Relaxed point defects in RbPbBr3 (Pnma)

Each is one defect in a periodic cell, named by the atoms that it adds and removes. Nearby atoms may have rearranged, and its site needn't be the most stable one. Unless it was free, the lattice is the bulk crystal's, which may come from another functional.

Pb in place of one Br atom (Br35Pb13Rb12, charge -3), relaxed in r2SCAN+rVV10:
60
Lattice="9.3345 4.5615 0 -9.3345 9.1231 0 0 -4.5615 16.2638" pbc="T T T"
Br -3.256 10.424 0.209
Br 6.148 5.423 0.267
Br -3.392 5.789 0.403
Pb 1.305 5.686 0.76
Pb 1.381 1.18 0.95
Pb 1.62 10.176 0.953
Br -0.424 3.319 1.972
Br -0.314 8.177 1.954
Br -0.28 12.392 1.995
Rb -3.835 3.318 2.712
Rb -3.784 8.111 2.745
Rb 5.424 3.373 2.841
Br 2.85 1.083 3.507
Br -6.341 5.742 3.538
Br 3.171 5.692 3.888
Br -1.71 5.727 4.632
Br -1.698 1.095 4.655
Br -1.673 10.242 4.733
Rb 0.937 3.456 5.16
Rb 0.988 7.94 5.153
Rb -8.423 7.973 5.249
Br 4.518 3.177 6.218
Br -4.781 8.006 6.178
Br -4.881 3.616 6.295
Pb 6.121 5.694 7.026
Pb 6.361 1.086 7.242
Pb -2.984 5.74 7.172
Br 1.479 1.162 7.892
Br -7.952 5.72 7.867
Br 1.484 5.651 7.903
Br -1.473 3.345 8.222
Br 7.841 3.517 8.292
Br -1.362 7.935 8.52
Pb -6.257 7.961 9.042
Pb 3.147 3.401 9.085
Pb 3.006 8.011 9.107
Br 4.85 5.79 9.939
Br -4.468 5.696 9.992
Br 4.883 1.044 10.059
Rb -1 1.179 10.927
Rb 8.431 1.182 11.104
Rb -0.873 5.615 11.106
Br 1.774 -1.19 11.512
Br 1.788 3.435 11.526
Br 1.72 7.988 11.649
Br 6.278 3.472 12.491
Br -3.082 3.432 12.58
Br -2.879 7.91 12.767
Rb -5.51 5.721 13.542
Rb 3.841 5.698 13.542
Rb 4.095 1.122 13.663
Pb 0.483 1.104 14.159
Br 0.239 -3.358 14.356
Br 0.369 5.617 14.375
Pb -1.569 -0.803 15.163
Pb -1.487 3.118 15.164
Pb -1.541 7.903 15.4
Br -6.212 3.507 16.097
Br 3.316 3.402 16.196
Br 3.141 -1.278 16.257

Pb in place of one Br atom (Br35Pb13Rb12, charge +2, atomic moments summing to 0.5 μB), relaxed in r2SCAN+rVV10:
60
Lattice="9.3345 4.5615 0 -9.3345 9.1231 0 0 -4.5615 16.2638" pbc="T T T"
Br -3.242 10.236 0.033
Br 5.978 5.267 0.245
Br -3.184 6.061 0.168
Pb 1.514 5.91 0.933
Pb 1.439 1.114 1.024
Pb 1.701 10.337 0.987
Br -0.208 8.113 1.87
Br -0.243 12.495 1.9
Br -0.308 3.538 1.965
Rb -3.805 8.103 2.828
Rb 5.541 3.342 2.954
Rb -3.862 3.45 2.971
Br 2.85 5.679 3.352
Br 2.872 1.218 3.474
Br -6.381 5.78 3.522
Br -1.778 1.135 4.593
Br -1.737 5.794 4.552
Br -1.695 10.29 4.612
Rb 0.786 3.465 5.286
Rb -8.469 8.026 5.281
Rb 0.895 8.026 5.277
Br -4.901 8.055 6.121
Br -4.935 3.416 6.205
Br 4.263 3.478 6.402
Pb -3.1 5.751 7.035
Pb 6.323 1.146 7.12
Pb -3.048 1.214 7.131
Br 1.485 1.18 7.946
Br 1.466 5.734 7.982
Br -7.797 5.755 7.96
Br 7.919 3.447 8.192
Br -1.437 3.485 8.201
Br -1.42 8.018 8.184
Pb -6.094 8.009 8.933
Pb 3.097 3.454 8.999
Pb 3.141 8.026 9.105
Br 4.964 1.277 10.015
Br 4.916 5.647 10.05
Br -4.357 5.746 9.968
Rb -0.915 1.209 10.731
Rb 8.514 1.124 10.863
Rb -0.873 5.8 10.875
Br 1.829 -1.121 11.44
Br 1.789 7.972 11.604
Br -2.833 3.5 12.656
Br -2.867 7.94 12.682
Br -2.581 -0.955 12.884
Rb -5.48 5.67 13.319
Rb 4.242 1.225 13.441
Br 0.933 2.228 13.542
Rb 3.966 5.846 13.517
Pb 0.377 -0.639 14.077
Br 0.208 -3.56 14.306
Br 0.428 5.779 14.253
Pb -1.423 3.606 15.123
Pb -1.564 7.868 15.235
Br 2.863 -1.081 15.705
Pb -2.19 -1.126 15.9
Br -6.156 3.572 16.128
Br 3.463 3.444 16.25

Pb in place of one Br atom (Br35Pb13Rb12, charge -2, atomic moments summing to 0.5 μB), loosely relaxed in r2SCAN+rVV10:
60
Lattice="9.3345 4.5615 0 -9.3345 9.1231 0 0 -4.5615 16.2638" pbc="T T T"
Br 6.165 5.455 0.238
Br -3.217 10.377 0.154
Br -3.427 5.79 0.263
Pb 1.443 5.658 0.867
Pb 1.389 1.166 0.959
Pb 1.586 10.186 0.955
Br -0.286 8.085 1.938
Br -0.393 3.384 1.964
Br -0.285 12.4 1.979
Rb -3.843 3.333 2.735
Rb 5.455 3.363 2.831
Rb -3.783 8.085 2.757
Br 2.865 1.084 3.483
Br -6.348 5.746 3.503
Br 3.188 5.678 3.909
Br -1.718 1.105 4.634
Br -1.736 5.722 4.625
Br -1.676 10.232 4.699
Rb 0.926 3.437 5.2
Rb 0.977 7.94 5.191
Rb -8.431 7.983 5.26
Br 4.485 3.152 6.234
Br -4.822 8.011 6.217
Br -4.926 3.632 6.3
Pb 6.083 5.699 7.003
Pb -3.002 5.737 7.171
Pb -2.96 10.207 7.228
Br 1.483 1.145 7.95
Br 1.483 5.619 7.921
Br -7.959 5.773 7.924
Br -1.486 3.327 8.191
Br 7.815 3.545 8.272
Br -1.342 7.926 8.484
Pb 3.158 3.394 9.089
Pb -6.232 7.973 9.082
Pb 2.976 8.01 9.111
Br -4.468 5.653 10.017
Br 4.853 5.805 9.957
Br 4.932 1.078 10.075
Rb -0.983 1.191 10.891
Rb 8.435 1.195 11.07
Rb -0.878 5.601 11.057
Br 1.781 3.419 11.543
Br 1.767 -1.157 11.559
Br 1.684 7.995 11.667
Br 6.339 3.53 12.601
Br -3.059 3.414 12.685
Br -2.855 7.889 12.753
Rb -5.531 5.72 13.502
Rb 3.759 5.699 13.464
Rb 4.181 1.124 13.61
Pb 0.581 1.118 14.169
Br 0.206 -3.263 14.368
Br 0.309 5.544 14.372
Pb -1.581 -0.752 15.238
Pb -1.52 3.068 15.187
Pb -1.522 7.913 15.359
Br -6.253 3.5 16.065
Br 3.15 -1.271 16.215
Br 3.285 3.393 16.159

Pb in place of one Rb atom (Br36Pb13Rb11, charge +3), relaxed in r2SCAN+rVV10:
60
Lattice="9.3345 4.5615 0 -9.3345 9.1231 0 0 -4.5615 16.2638" pbc="T T T"
Br 6.063 5.679 0.012
Br -3.185 10.259 0.039
Br -3.182 5.702 0.073
Pb 1.639 1.103 0.959
Pb 1.45 5.714 1.002
Pb 1.632 10.305 0.966
Br -0.335 3.317 1.778
Br -0.322 8.084 1.781
Br -0.233 12.556 1.77
Rb -3.81 7.984 2.832
Rb -3.834 3.426 2.863
Rb 5.494 3.407 2.852
Br 2.871 5.707 3.45
Br 2.905 1.109 3.502
Br -6.432 5.737 3.501
Br -1.77 1.112 4.593
Br -1.734 5.704 4.59
Br -1.745 10.245 4.6
Rb 0.862 3.399 5.298
Rb -8.496 7.986 5.34
Rb 0.878 7.985 5.308
Br 4.355 3.387 6.308
Br -4.95 3.484 6.318
Br -5.001 7.932 6.447
Pb -3.114 1.134 7.1
Pb 6.277 1.136 7.114
Pb -2.983 5.674 7.138
Br 1.545 5.699 8.106
Br 1.611 1.043 8.196
Br -1.356 3.349 8.231
Br 7.859 3.418 8.286
Br -7.784 5.87 8.267
Br -1.335 8.038 8.26
Pb 3.13 7.98 9.229
Pb 3.175 3.46 9.252
Pb -6.102 8.01 9.287
Br 4.989 1.119 10.034
Br 4.986 5.731 10.099
Br -4.355 5.767 10.117
Rb -0.802 1.156 10.918
Rb -0.75 5.652 10.894
Rb 8.505 1.155 10.97
Br 1.729 7.974 11.709
Br 1.984 -0.911 11.806
Br 1.921 3.307 11.794
Br -2.907 3.46 12.676
Br 6.141 3.201 12.775
Br -3.198 8.17 12.828
Rb 3.814 5.732 13.443
Rb -5.547 5.658 13.462
Pb 4.147 1.128 13.837
Br 0.245 -3.397 14.31
Br 0.213 1.119 14.278
Br 0.24 5.657 14.298
Pb -1.556 -1.134 15.235
Pb -1.579 3.408 15.19
Pb -1.527 7.94 15.215
Br 3.155 -1.004 15.929
Br 3.17 3.287 15.944
Br -6.048 3.408 16.11

Pb in place of one Rb atom (Br36Pb13Rb11, charge +1), relaxed in r2SCAN+rVV10:
60
Lattice="9.3345 4.5615 0 -9.3345 9.1231 0 0 -4.5615 16.2638" pbc="T T T"
Br -3.276 5.666 0.192
Br 6.116 5.67 0.248
Br -3.257 10.325 0.174
Pb 1.655 1.172 0.9
Pb 1.55 5.704 0.902
Pb 1.652 10.233 0.892
Br -0.255 3.373 1.841
Br -0.151 12.522 1.802
Br -0.231 8.044 1.86
Rb -3.804 7.989 2.84
Rb -3.797 3.409 2.884
Rb 5.54 3.423 2.882
Br -6.406 5.694 3.449
Br 2.922 5.688 3.424
Br 2.931 1.157 3.457
Br -1.711 1.116 4.624
Br -1.72 5.712 4.61
Br -1.728 10.273 4.663
Rb 0.878 3.424 5.287
Rb -8.437 7.987 5.29
Rb 0.897 7.974 5.286
Br -4.94 3.419 6.236
Br 4.384 3.411 6.273
Br -4.943 7.993 6.262
Pb -3.078 1.15 7.134
Pb 6.27 1.141 7.147
Pb -3.076 5.692 7.122
Br 1.491 1.139 8.051
Br -7.872 5.722 8.073
Br 1.469 5.689 8.066
Br -1.441 3.416 8.274
Br 7.872 3.423 8.323
Br -1.453 7.983 8.295
Pb 3.142 3.431 9.124
Pb -6.192 7.973 9.127
Pb 3.121 7.984 9.152
Br 4.933 1.143 10.142
Br -4.366 5.717 10.054
Br 4.965 5.691 10.06
Rb -0.839 1.147 10.956
Rb 8.488 1.149 10.976
Rb -0.859 5.7 10.959
Br 1.718 7.986 11.646
Br 1.96 -0.946 11.812
Br 1.967 3.23 11.821
Br -2.909 3.426 12.72
Br 6.142 3.229 12.844
Br -3.182 8.179 12.845
Pb 3.87 1.156 13.189
Rb -5.523 5.655 13.417
Rb 3.807 5.764 13.42
Br 0.191 -3.393 14.33
Br 0.092 1.112 14.337
Br 0.169 5.693 14.318
Pb -1.646 3.425 15.287
Pb -1.616 8.005 15.332
Pb -1.662 -1.175 15.359
Br 3.158 -1.014 15.836
Br 3.173 3.264 15.797
Br -6.095 3.433 16.047
